Relaxed structures from a DFT study of one H2 molecule in amorphous SiOCN with 11% H (modelled as Si40O40N18C10H14)

They can include metastable forms, forms that only their symmetry keeps from distorting, and reference structures, such as a clean host or a free molecule. Many lattices were held, and may come from another functional. Learned potentials proposed many of the starting structures, and made any amorphous part.

A cell of the film with one added H2 (10 C, 16 H, 18 N, 40 O and 40 Si atoms), relaxed in r2SCAN+rVV10:
124
Lattice="11.8071 -0.0246 -0.1788 -0.0242 11.4162 0.0065 -0.1796 0.0069 11.4107" pbc="T T T"
O 10.581 7.383 -0.136
O 5.9 7.719 -0.057
Si 10.049 10.135 -0.102
Si 5.213 6.208 -0.034
C 0.742 0.801 0.05
C 2.254 3.487 0.054
Si 7.709 4.767 0.343
Si 9.02 7.56 0.294
C 3.33 6.582 0.357
Si 10.782 3.933 0.47
N 1.548 9.356 0.645
C 4.288 9.607 0.648
H 3.847 10.597 0.556
O 4.027 1.292 0.769
Si 1.284 2.338 1.108
N 6.112 5.1 1.058
Si 2.963 8.42 1.134
Si 2.648 5.114 1.328
H 5.144 9.653 1.333
C 9.187 4.321 1.376
N 10.852 10.032 1.415
Si 0.696 10.677 1.373
O 11.757 3.082 1.508
H 9.045 3.375 1.917
N 9.19 7.704 1.987
H 9.294 5.109 2.132
Si 3.873 1.663 2.335
O 2.315 2.219 2.401
Si 5.404 4.255 2.421
O 3.867 4.768 2.382
H 0.331 5.41 2.379
H 8.347 7.848 2.54
Si 10.475 8.747 2.501
O 5.153 2.627 2.563
C 1.372 5.537 2.664
O 2.72 8.091 2.707
O 1.279 11.102 2.841
O 0.04 7.959 2.892
Si 1.442 7.272 3.306
O 3.808 0.444 3.397
H 1.573 4.805 3.457
H 8.393 1.77 3.622
N 6.381 4.444 3.79
H 10.302 6.039 3.84
O 9.911 9.26 3.939
H 9.285 3.234 4.028
H 6.697 5.39 4.002
Si 2.35 0.055 4.077
C 8.61 2.472 4.442
H 10.479 5.59 4.411
H 1.672 2.312 4.581
O 10.363 0.271 4.89
O 1.563 7.559 4.912
O 2.559 10.081 4.902
Si 7.056 3.366 4.973
C 1.692 1.404 5.198
Si 10.439 10.101 5.204
H 0.634 1.15 5.336
Si 1.597 9.017 5.64
Si 9.552 1.467 5.674
O 6.022 2.317 5.685
H 8.863 7.572 5.741
O 0.131 9.684 5.711
O 7.515 4.421 6.087
H 0.726 6.344 6.178
N 8.093 7.097 6.203
O 9.488 9.755 6.471
O 10.684 2.251 6.558
O 8.493 0.721 6.67
O 9.954 5.036 6.656
Si 8.411 5.51 6.813
Si 2.333 1.943 6.881
N 0.75 5.68 6.944
N 6.815 9.771 6.942
O 3.895 1.57 7.022
O 2.378 3.568 7.06
O 5.59 7.348 7.133
O 2.068 8.71 7.132
Si 5.447 1.966 7.166
Si 7.045 8.065 7.167
Si 8.316 10.621 7.208
O 3.571 5.904 7.256
Si 2.21 5.089 7.582
Si 11.211 5.165 7.671
O 4.057 10.296 7.76
O 6.066 0.65 7.884
Si 11.511 2.138 7.96
Si 5.636 10.512 8.05
N 1.216 1.329 8.107
O 5.812 3.209 8.138
Si 4.596 6.703 8.253
O 7.979 5.377 8.364
Si 2.872 9.352 8.369
N -0.029 3.76 8.734
O 10.679 6.248 8.785
N 7.577 7.918 8.82
O 8.478 10.512 8.821
O 10.663 1.175 8.957
N 2.098 5.312 9.308
C 3.692 7.996 9.29
N 1.768 10.222 9.399
Si 7.307 6.373 9.455
Si 1.634 0.514 9.631
Si 5.839 3.907 9.59
C 5.518 5.724 9.575
Si 7.621 9.398 9.672
N 5.957 9.918 9.657
O 3.084 1.234 9.832
Si 0.999 4.263 10.127
Si 2.436 6.833 10.076
N 0.882 7.584 10.104
Si 11.312 6.574 10.244
O 11.051 9.803 10.19
Si 0.772 9.247 10.446
O 4.727 3.164 10.494
O 7.214 3.744 10.503
Si 4.865 8.899 10.54
Si 10.638 1.26 10.579
O 10.168 2.781 10.837
Si 3.466 2.329 10.96
N 7.999 6.266 11.018
O 9.476 0.28 11.119
N 8.475 9.158 11.122
N -0.172 5.084 11.172

A cell of the film with one added H2 (10 C, 16 H, 18 N, 40 O and 40 Si atoms), relaxed in r2SCAN+rVV10:
124
Lattice="11.8071 -0.0246 -0.1788 -0.0242 11.4162 0.0065 -0.1796 0.0069 11.4107" pbc="T T T"
O 10.576 7.382 -0.131
Si 10.045 10.132 -0.093
Si 5.212 6.209 -0.028
O 5.896 7.721 -0.049
C 0.736 0.799 0.058
C 2.246 3.485 0.057
Si 9.015 7.56 0.299
Si 7.707 4.77 0.352
C 3.324 6.58 0.362
Si 10.778 3.933 0.477
H 3.839 10.595 0.563
N 1.541 9.352 0.651
C 4.28 9.605 0.655
O 4.025 1.293 0.773
Si 1.279 2.336 1.113
N 6.109 5.1 1.065
Si 2.956 8.417 1.14
Si 2.641 5.111 1.333
H 5.136 9.651 1.34
C 9.188 4.327 1.388
N 10.847 10.023 1.425
Si 0.69 10.673 1.381
O 11.754 3.081 1.514
H 7.386 11.273 1.84
H 9.044 3.381 1.929
N 9.176 7.704 1.993
H 9.299 5.119 2.142
Si 3.871 1.662 2.339
O 2.313 2.217 2.405
Si 5.4 4.254 2.427
O 3.862 4.764 2.385
H 0.325 5.399 2.395
H 8.329 7.856 2.538
Si 10.463 8.738 2.512
H 7.055 11.182 2.502
O 5.15 2.626 2.57
C 1.368 5.532 2.676
O 2.707 8.09 2.712
O 1.275 11.098 2.848
O 0.02 7.939 2.91
Si 1.434 7.268 3.314
O 3.805 0.442 3.401
H 1.578 4.801 3.467
H 8.399 1.787 3.62
N 6.373 4.445 3.798
O 9.902 9.26 3.948
H 6.685 5.393 4.011
Si 2.347 0.053 4.083
H 9.285 3.249 4.052
C 8.608 2.48 4.449
H 1.671 2.311 4.587
O 10.357 0.273 4.895
O 1.558 7.56 4.918
O 2.558 10.08 4.908
Si 7.052 3.369 4.98
C 1.689 1.403 5.204
Si 10.434 10.104 5.209
H 0.631 1.15 5.341
Si 1.593 9.018 5.646
Si 9.546 1.47 5.679
O 6.02 2.319 5.694
O 0.127 9.686 5.713
H 8.856 7.588 5.751
O 7.514 4.427 6.092
H 0.732 6.337 6.172
N 8.083 7.107 6.201
O 9.485 9.759 6.479
O 10.677 2.253 6.564
O 9.96 5.068 6.63
O 8.487 0.724 6.675
Si 8.412 5.52 6.809
Si 2.329 1.943 6.888
N 0.754 5.686 6.949
N 6.81 9.775 6.949
O 3.891 1.572 7.03
O 2.373 3.567 7.066
O 5.584 7.352 7.139
O 2.064 8.713 7.138
Si 5.444 1.968 7.174
Si 7.038 8.07 7.171
Si 8.311 10.625 7.214
O 3.573 5.9 7.263
Si 2.21 5.089 7.588
Si 11.208 5.173 7.663
O 4.053 10.299 7.769
O 6.061 0.653 7.895
Si 11.504 2.141 7.965
N 1.21 1.331 8.114
O 5.811 3.21 8.146
Si 5.631 10.515 8.058
Si 4.594 6.702 8.26
O 7.988 5.381 8.364
Si 2.867 9.352 8.376
N -0.039 3.764 8.732
O 10.675 6.249 8.785
N 7.574 7.92 8.823
O 8.474 10.515 8.828
O 10.658 1.177 8.965
N 2.094 5.311 9.313
C 3.688 7.995 9.296
N 1.763 10.221 9.406
Si 7.308 6.372 9.456
Si 1.629 0.513 9.637
Si 5.837 3.907 9.599
C 5.519 5.725 9.58
Si 7.617 9.399 9.677
N 5.953 9.919 9.665
O 3.08 1.233 9.838
Si 0.991 4.263 10.128
Si 2.431 6.832 10.082
N 0.876 7.583 10.108
Si 11.306 6.573 10.246
O 11.046 9.803 10.196
O 4.722 3.166 10.499
O 7.212 3.746 10.512
Si 4.861 8.899 10.547
Si 0.766 9.246 10.452
Si 10.632 1.259 10.587
O 10.159 2.78 10.847
Si 3.461 2.329 10.964
N 7.996 6.266 11.021
O 9.472 0.278 11.131
N 8.47 9.158 11.126
N -0.179 5.084 11.176

A cell of the film with one added H2 (10 C, 16 H, 18 N, 40 O and 40 Si atoms), relaxed in r2SCAN+rVV10:
124
Lattice="11.8071 -0.0246 -0.1788 -0.0242 11.4162 0.0065 -0.1796 0.0069 11.4107" pbc="T T T"
O 10.586 7.385 -0.129
O 5.908 7.721 -0.056
Si 10.052 10.132 -0.098
Si 5.223 6.209 -0.034
C 0.742 0.801 0.054
C 2.253 3.487 0.051
Si 7.718 4.77 0.347
Si 9.023 7.56 0.296
C 3.337 6.583 0.355
Si 10.787 3.936 0.475
N 1.552 9.356 0.645
C 4.293 9.608 0.647
H 3.852 10.598 0.553
O 4.026 1.292 0.765
Si 1.288 2.337 1.107
N 6.122 5.102 1.06
Si 2.968 8.422 1.133
Si 2.654 5.114 1.322
H 5.149 9.655 1.333
C 9.196 4.326 1.386
N 10.855 10.023 1.419
Si 0.697 10.675 1.376
O 11.765 3.084 1.511
H 9.051 3.376 1.919
N 9.185 7.703 1.99
H 9.307 5.112 2.146
Si 3.878 1.661 2.332
O 2.321 2.22 2.4
Si 5.411 4.25 2.418
O 3.874 4.758 2.371
H 0.348 5.39 2.407
H 8.34 7.85 2.538
Si 10.473 8.738 2.506
O 5.162 2.621 2.56
C 1.394 5.541 2.667
O 2.72 8.102 2.707
O 1.28 11.1 2.845
O 0.031 7.94 2.904
Si 1.448 7.274 3.305
O 3.81 0.442 3.394
H 1.628 4.824 3.463
H 8.329 1.704 3.648
N 6.38 4.441 3.792
O 9.911 9.262 3.941
H 9.245 3.172 3.977
H 11.46 3.772 3.964
H 6.706 5.385 3.997
Si 2.354 0.054 4.079
C 8.576 2.434 4.434
H 1.723 2.319 4.58
H 11.349 4.068 4.641
O 10.37 0.272 4.899
O 1.569 7.56 4.911
O 2.564 10.082 4.905
Si 7.048 3.357 4.974
C 1.704 1.411 5.195
Si 10.443 10.101 5.206
H 0.636 1.189 5.309
Si 1.601 9.017 5.642
Si 9.542 1.463 5.675
O 6.002 2.324 5.692
H 8.856 7.58 5.739
O 0.134 9.681 5.712
O 7.536 4.41 6.079
H 0.734 6.342 6.17
N 8.084 7.099 6.192
O 9.491 9.751 6.472
O 10.663 2.256 6.566
O 9.97 5.075 6.629
O 8.489 0.715 6.673
Si 8.417 5.514 6.8
Si 2.328 1.945 6.885
N 6.816 9.77 6.942
O 3.888 1.573 7.042
N 0.758 5.697 6.952
O 2.369 3.571 7.056
O 5.589 7.349 7.134
O 2.072 8.71 7.133
Si 5.441 1.968 7.176
Si 7.044 8.065 7.165
Si 8.318 10.616 7.209
O 3.578 5.899 7.258
Si 2.213 5.091 7.584
Si 11.213 5.181 7.666
O 4.06 10.296 7.761
O 6.065 0.65 7.887
Si 11.5 2.144 7.962
N 1.206 1.334 8.107
O 5.817 3.208 8.145
Si 5.638 10.512 8.05
Si 4.6 6.7 8.255
O 7.989 5.376 8.354
Si 2.875 9.352 8.37
N -0.036 3.768 8.729
O 10.677 6.254 8.789
N 7.583 7.915 8.815
O 8.482 10.508 8.822
O 10.659 1.18 8.963
N 2.1 5.312 9.309
C 3.696 7.995 9.291
Si 7.317 6.369 9.449
N 1.769 10.223 9.399
Si 1.631 0.516 9.629
Si 5.846 3.906 9.597
C 5.527 5.723 9.576
Si 7.625 9.394 9.672
N 5.962 9.916 9.656
O 3.081 1.237 9.83
Si 0.997 4.264 10.123
Si 2.44 6.834 10.077
N 0.885 7.585 10.106
Si 11.314 6.576 10.247
O 11.053 9.803 10.191
Si 0.775 9.248 10.447
O 4.731 3.164 10.499
O 7.222 3.745 10.508
Si 4.871 8.898 10.54
Si 10.638 1.26 10.585
O 10.168 2.782 10.846
Si 3.466 2.33 10.957
N 8.009 6.264 11.013
O 9.479 0.278 11.127
N 8.478 9.155 11.122
N -0.17 5.086 11.174

A cell of the film with one added H2 (10 C, 16 H, 18 N, 40 O and 40 Si atoms), relaxed in r2SCAN+rVV10:
124
Lattice="11.8071 -0.0246 -0.1788 -0.0242 11.4162 0.0065 -0.1796 0.0069 11.4107" pbc="T T T"
O 10.61 7.363 -0.133
Si 10.077 10.113 -0.089
Si 5.244 6.188 -0.027
O 5.928 7.701 -0.044
C 0.769 0.78 0.061
C 2.28 3.466 0.06
Si 9.05 7.539 0.303
Si 7.739 4.749 0.354
C 3.359 6.561 0.365
Si 10.811 3.914 0.478
H 3.87 10.579 0.559
N 1.574 9.333 0.655
C 4.313 9.59 0.654
O 4.063 1.279 0.778
Si 1.312 2.317 1.115
N 6.141 5.08 1.067
Si 2.991 8.4 1.141
Si 2.676 5.093 1.336
H 5.168 9.639 1.341
C 9.22 4.305 1.39
N 10.88 10.002 1.428
Si 0.723 10.653 1.385
O -0.02 3.087 1.695
H 9.077 3.359 1.928
N 9.215 7.678 1.996
H 9.331 5.096 2.144
Si 3.903 1.645 2.345
O 2.345 2.199 2.408
Si 5.434 4.237 2.432
O 3.896 4.749 2.39
H 0.358 5.386 2.392
H 8.371 7.811 2.549
Si 10.497 8.717 2.516
O 5.182 2.61 2.58
C 1.401 5.515 2.677
O 2.742 8.072 2.713
O 0.057 7.923 2.919
O 1.307 11.079 2.852
H 6.071 7.625 2.964
Si 1.47 7.25 3.317
O 3.836 0.424 3.404
H 1.606 4.782 3.468
H 8.424 1.753 3.628
H 6.215 7.782 3.681
N 6.412 4.427 3.799
H 9.317 3.214 4.042
H 6.726 5.374 4.009
O 9.932 9.24 3.95
Si 2.38 0.034 4.087
C 8.639 2.452 4.45
H 1.707 2.292 4.591
O 10.393 0.25 4.901
O 1.598 7.538 4.922
O 2.59 10.061 4.912
Si 7.087 3.348 4.982
C 1.723 1.384 5.208
Si 10.467 10.08 5.213
H 0.664 1.133 5.344
Si 1.627 8.996 5.649
Si 9.58 1.447 5.682
O 6.052 2.301 5.695
O 0.158 9.659 5.715
H 8.89 7.57 5.756
O 7.553 4.403 6.093
H 0.768 6.317 6.173
N 8.114 7.086 6.201
O 9.518 9.737 6.483
O 10.71 2.233 6.566
O 9.996 5.052 6.63
O 8.523 0.703 6.68
Si 8.447 5.5 6.81
Si 2.364 1.923 6.892
N 0.79 5.665 6.95
O 3.925 1.551 7.033
N 6.843 9.755 6.951
O 2.41 3.547 7.07
O 5.618 7.333 7.14
O 2.097 8.693 7.141
Si 5.478 1.949 7.176
Si 7.072 8.05 7.175
Si 8.345 10.604 7.218
O 3.607 5.881 7.265
Si 2.245 5.069 7.591
Si 11.243 5.154 7.663
O 4.086 10.279 7.771
O 6.095 0.633 7.896
Si 11.538 2.121 7.968
N 1.244 1.313 8.119
O 5.845 3.191 8.146
Si 5.665 10.495 8.06
Si 4.628 6.683 8.261
O 8.022 5.362 8.365
Si 2.901 9.333 8.379
N -0.004 3.745 8.734
O 10.711 6.23 8.786
N 7.609 7.9 8.825
O 8.507 10.494 8.832
O 10.692 1.157 8.967
N 2.128 5.292 9.316
C 3.722 7.976 9.299
N 1.796 10.202 9.41
Si 7.343 6.352 9.458
Si 1.662 0.494 9.641
Si 5.871 3.888 9.599
C 5.553 5.706 9.581
Si 7.651 9.379 9.682
N 5.987 9.898 9.666
O 3.114 1.211 9.844
Si 1.025 4.244 10.13
Si 2.465 6.813 10.085
N 0.911 7.564 10.111
Si 11.34 6.553 10.247
O 11.079 9.783 10.2
O 4.753 3.148 10.497
O 7.245 3.726 10.512
Si 4.894 8.88 10.549
Si 0.799 9.226 10.456
Si 10.666 1.239 10.589
O 10.194 2.76 10.848
Si 3.495 2.31 10.967
N 8.03 6.246 11.024
O 9.506 0.259 11.133
N 8.503 9.137 11.132
N -0.146 5.064 11.177

A cell of the film with one added H2 (10 C, 16 H, 18 N, 40 O and 40 Si atoms), relaxed in r2SCAN+rVV10:
124
Lattice="11.8071 -0.0246 -0.1788 -0.0242 11.4162 0.0065 -0.1796 0.0069 11.4107" pbc="T T T"
O 10.543 7.397 -0.142
O 5.861 7.733 -0.06
Si 10.008 10.147 -0.106
C 0.7 0.815 0.046
Si 5.174 6.222 -0.038
C 2.213 3.501 0.05
Si 7.668 4.779 0.339
Si 8.982 7.571 0.29
C 3.291 6.595 0.352
Si 10.74 3.946 0.465
H 3.808 10.611 0.549
N 1.508 9.368 0.641
C 4.249 9.621 0.643
O 3.986 1.306 0.763
Si 1.242 2.352 1.102
N 6.072 5.112 1.055
Si 2.925 8.435 1.129
Si 2.609 5.128 1.324
H 5.105 9.668 1.328
C 9.145 4.33 1.371
N 10.811 10.043 1.411
Si 0.655 10.69 1.369
O 11.717 3.096 1.503
H 9.003 3.38 1.905
N 9.156 7.711 1.983
H 9.251 5.114 2.132
Si 3.831 1.676 2.329
O 2.274 2.233 2.396
Si 5.364 4.268 2.418
O 3.826 4.783 2.381
H 0.289 5.439 2.354
H 8.314 7.845 2.54
Si 10.435 8.759 2.499
O 5.111 2.64 2.559
C 1.329 5.556 2.653
O 2.684 8.107 2.702
O 1.236 11.116 2.837
O 0.004 7.981 2.901
Si 1.407 7.287 3.302
O 3.765 0.457 3.39
H 1.513 4.818 3.445
H 8.352 1.767 3.616
N 6.343 4.453 3.787
H 10.329 6.043 3.844
O 9.861 9.274 3.933
H 9.245 3.232 4.016
H 6.662 5.397 4
Si 2.307 0.068 4.073
C 8.569 2.472 4.433
H 10.449 5.603 4.437
H 1.634 2.327 4.575
O 10.33 0.278 4.893
O 1.538 7.565 4.908
O 2.515 10.095 4.899
Si 7.019 3.37 4.966
C 1.651 1.419 5.193
Si 10.398 10.106 5.201
H 0.593 1.166 5.33
Si 1.559 9.024 5.635
Si 9.514 1.475 5.67
O 5.983 2.325 5.681
H 8.808 7.577 5.716
O 0.087 9.676 5.702
O 7.488 4.421 6.08
H 0.689 6.349 6.166
N 8.046 7.106 6.196
O 9.448 9.763 6.469
O 10.642 2.266 6.552
O 9.918 5.055 6.649
O 8.457 0.731 6.668
Si 8.372 5.52 6.806
Si 2.293 1.955 6.876
N 0.713 5.692 6.939
N 6.777 9.784 6.939
O 3.854 1.58 7.016
O 2.341 3.58 7.058
O 5.547 7.367 7.131
O 2.03 8.724 7.128
Si 5.406 1.978 7.162
Si 7.005 8.078 7.162
Si 8.278 10.632 7.205
O 3.534 5.916 7.253
Si 2.172 5.101 7.579
Si 11.174 5.18 7.665
O 4.019 10.31 7.758
O 6.026 0.664 7.883
Si 11.469 2.152 7.954
Si 5.597 10.525 8.046
N 1.174 1.341 8.101
O 5.768 3.223 8.132
Si 4.556 6.717 8.25
O 7.937 5.388 8.357
Si 2.833 9.366 8.366
N -0.069 3.773 8.728
O 10.64 6.263 8.779
N 7.54 7.929 8.814
O 8.44 10.523 8.819
O 10.622 1.188 8.952
N 2.057 5.325 9.303
C 3.653 8.01 9.287
Si 7.268 6.385 9.449
N 1.728 10.235 9.396
Si 1.593 0.527 9.625
Si 5.798 3.92 9.584
C 5.478 5.738 9.571
Si 7.582 9.409 9.668
N 5.919 9.93 9.653
O 3.042 1.249 9.827
Si 0.958 4.276 10.122
Si 2.397 6.847 10.072
N 0.843 7.598 10.1
Si 11.273 6.587 10.238
O 11.011 9.815 10.185
Si 0.732 9.26 10.442
O 4.684 3.179 10.488
O 7.172 3.758 10.497
Si 4.827 8.912 10.536
Si 10.597 1.272 10.574
O 10.125 2.793 10.832
Si 3.424 2.343 10.955
N 11.592 5.072 10.987
N 7.961 6.277 11.012
O 9.435 0.292 11.115
N 8.435 9.168 11.119

A cell of the film with one added H2 (10 C, 16 H, 18 N, 40 O and 40 Si atoms), relaxed in r2SCAN+rVV10:
124
Lattice="11.2097 -0.1051 0.1623 -0.1026 11.5566 -0.0833 0.1609 -0.0828 11.475" pbc="T T T"
Si 4.418 4.351 0.148
H 6.255 1.813 0.171
Si 5.142 7.06 0.182
C 6.143 0.732 0.356
O 10.272 9.045 0.443
Si 0.535 9.833 0.438
O 11.197 1.151 0.506
Si 3.452 9.275 0.481
H 0.491 6.053 0.647
Si 8.221 7.199 0.6
N 1.839 8.73 0.612
C 6.684 6.16 0.738
Si 7.911 0.321 0.943
H 1.181 5.864 0.868
Si 4.338 0.577 0.951
H 0.279 3.731 1.047
O 4.488 8.194 1.127
O 8.796 1.67 1.305
O 3.836 10.623 1.323
H 1.677 8.155 1.439
Si 10.383 1.672 1.782
N 0.02 3.241 1.9
N 4.839 4.245 1.891
O 0.495 10.408 1.99
O 8.872 7.177 2.054
O 4.06 1.69 2.166
O 7.771 10.928 2.192
Si 6.14 5.347 2.288
N 7.61 4.632 2.84
Si 4.488 3.017 3.101
Si 8.741 5.937 3.083
N 10.478 0.726 3.199
O 10.141 5.22 3.222
O 5.784 6.471 3.446
Si 11.18 4.024 3.485
Si 10.868 10.695 3.48
O 6.869 8.903 3.56
Si 7.892 10.16 3.61
O 5.943 2.782 3.834
O 8.402 2.074 3.942
O 1.145 5.055 3.934
H 0.748 7.94 3.863
N 9.537 9.618 3.873
Si 7.44 3.374 4.003
Si 6.671 7.506 4.364
Si 9.858 1.622 4.494
H 2.37 3 4.526
C 8.414 6.864 4.581
O 10.77 2.957 4.65
C 3.408 3.3 4.731
O 0.559 10.916 4.728
C 0.266 7.711 4.825
Si 9.671 8.216 4.932
O 7.413 11.036 4.923
H 3.813 2.442 5.301
Si 0.598 5.919 5.261
N 7.879 4.054 5.506
H 0.764 8.364 5.558
O 5.873 7.812 5.737
Si 8.697 5.553 5.785
N 9.791 0.622 5.874
O 4.103 5.974 6.011
Si 3.18 4.632 6.178
N 10.36 5.252 6.19
Si 8.198 0.196 6.304
O 1.737 5.433 6.313
Si 11.285 -0.112 6.377
O 9.167 8.661 6.435
O 7.4 1.581 6.646
O 0.82 1.29 6.834
Si 4.841 7.185 6.815
Si 7.769 3.144 6.952
O 7.942 6.125 7.07
O 0.05 10.431 7.318
O 8.245 10.811 7.533
O 3.334 3.848 7.64
O 4.113 8.436 7.554
H 3.238 11.328 7.586
Si 10.504 4.484 7.723
H 1.581 7.634 7.831
Si 8.62 9.245 7.839
N 9.192 3.387 7.907
N 6.563 3.882 7.933
O 0.559 3.651 7.97
O 5.505 6.361 8.023
Si 6.884 5.559 8.136
Si 0.611 2.054 8.273
O 7.181 8.726 8.444
N 3.15 10.871 8.486
C 1.639 8.313 8.688
Si 0.291 9.567 8.739
O 10.557 5.715 8.818
Si 3.276 9.188 8.755
O 4.771 2.111 9
Si 3.318 2.912 9.006
N 2.071 1.717 9.07
C 9.797 8.699 9.195
Si 6.161 2.883 9.268
O 7.511 1.932 9.434
N 10.418 1.54 9.458
Si 9.019 2.616 9.468
C 7.753 6.184 9.576
Si 9.541 6.728 9.565
H 1.496 7.702 9.592
Si 2.492 0.216 9.841
Si 7.037 7.86 9.804
O 5.511 7.71 10.232
C 0.766 10.76 10.207
O 3.733 9.39 10.341
N 6.003 3.902 10.644
Si 10.679 0.34 10.696
H 6.266 0.219 10.815
C 3.101 3.6 10.753
N 8.812 3.778 10.761
H 2.404 4.447 10.753
Si 7.42 4.88 10.868
Si 9.266 9.423 10.851
H 9.666 4.256 11.049
O 3.444 0.66 11.138
N 9.057 11.118 11.069
H 2.599 2.766 11.245
O 9.689 6.51 11.207
N 7.864 8.526 11.23
O 4.183 5.847 11.46

A cell of the film with one added H2 (10 C, 16 H, 18 N, 40 O and 40 Si atoms), relaxed in r2SCAN+rVV10:
124
Lattice="11.2097 -0.1051 0.1623 -0.1026 11.5566 -0.0833 0.1609 -0.0828 11.475" pbc="T T T"
H 6.246 1.812 0.18
Si 4.416 4.354 0.153
Si 5.139 7.063 0.184
C 6.14 0.731 0.366
Si 0.53 9.83 0.443
O 11.199 1.156 0.506
O 10.262 9.053 0.451
Si 3.439 9.27 0.485
Si 8.214 7.206 0.601
N 1.825 8.715 0.613
C 6.681 6.163 0.74
Si 7.911 0.327 0.949
Si 4.332 0.575 0.958
H 0.297 3.723 1.04
O 4.482 8.195 1.13
O 8.799 1.676 1.309
O 3.817 10.621 1.326
H 1.663 8.135 1.438
Si 10.388 1.678 1.783
N 0.031 3.247 1.898
N 4.839 4.248 1.895
O 0.497 10.412 1.993
O 8.851 7.197 2.061
O 4.056 1.691 2.172
O 7.776 10.934 2.199
Si 6.141 5.35 2.291
N 7.613 4.636 2.844
Si 4.484 3.019 3.106
Si 8.743 5.946 3.08
N 10.484 0.734 3.202
O 10.155 5.243 3.179
O 5.787 6.473 3.449
Si 11.176 4.039 3.477
Si 10.871 10.702 3.484
O 6.872 8.907 3.567
Si 7.894 10.164 3.616
O 5.939 2.787 3.839
O 8.392 2.07 3.945
O 1.139 5.063 3.941
H 0.764 7.961 3.892
N 9.54 9.624 3.881
Si 7.437 3.377 4.005
Si 6.674 7.509 4.368
Si 9.852 1.629 4.493
H 2.366 3.008 4.531
O 10.751 2.975 4.639
C 8.419 6.865 4.583
C 3.404 3.307 4.736
O 0.563 10.925 4.731
C 0.268 7.718 4.843
Si 9.673 8.221 4.938
O 7.412 11.038 4.929
H 3.734 11.252 5.03
H 3.807 2.448 5.305
Si 0.596 5.924 5.27
H 4.441 11.246 5.273
N 7.878 4.055 5.509
H 0.752 8.363 5.592
O 5.875 7.814 5.741
Si 8.695 5.555 5.789
N 9.792 0.629 5.874
O 4.099 5.981 6.014
Si 3.179 4.637 6.184
N 10.357 5.255 6.194
Si 8.199 0.201 6.308
O 1.734 5.436 6.321
Si 11.285 -0.104 6.38
O 9.162 8.664 6.439
O 7.398 1.583 6.65
O 0.819 1.299 6.837
Si 4.84 7.19 6.818
Si 7.766 3.147 6.956
O 7.937 6.127 7.071
O 0.047 10.438 7.321
O 8.247 10.817 7.537
O 3.331 3.853 7.646
O 4.114 8.441 7.558
H 3.246 11.331 7.591
Si 10.5 4.488 7.728
H 1.577 7.644 7.822
Si 8.618 9.249 7.843
N 9.189 3.389 7.91
N 6.559 3.885 7.937
O 0.555 3.657 7.978
O 5.501 6.363 8.026
Si 6.88 5.562 8.139
Si 0.609 2.059 8.279
O 7.178 8.73 8.446
N 3.148 10.875 8.491
C 1.635 8.318 8.682
Si 0.288 9.572 8.741
O 10.551 5.72 8.822
Si 3.271 9.192 8.757
O 4.766 2.116 9.005
Si 3.314 2.918 9.012
N 2.067 1.721 9.076
C 9.794 8.704 9.199
Si 6.158 2.886 9.272
O 7.507 1.934 9.438
N 10.416 1.543 9.462
Si 9.015 2.618 9.472
C 7.749 6.189 9.578
Si 9.538 6.733 9.573
H 1.492 7.701 9.582
Si 2.491 0.219 9.846
Si 7.032 7.864 9.806
O 5.507 7.714 10.234
C 0.764 10.761 10.212
O 3.72 9.387 10.346
N 5.999 3.905 10.648
Si 10.678 0.343 10.699
H 6.264 0.218 10.825
C 3.095 3.605 10.762
N 8.809 3.782 10.763
H 2.398 4.453 10.769
Si 7.417 4.884 10.87
Si 9.26 9.429 10.854
O 3.443 0.665 11.142
H 9.661 4.262 11.052
N 9.054 11.125 11.073
O 9.684 6.516 11.214
N 7.857 8.533 11.23
H 2.598 2.768 11.253
O 4.182 5.849 11.458
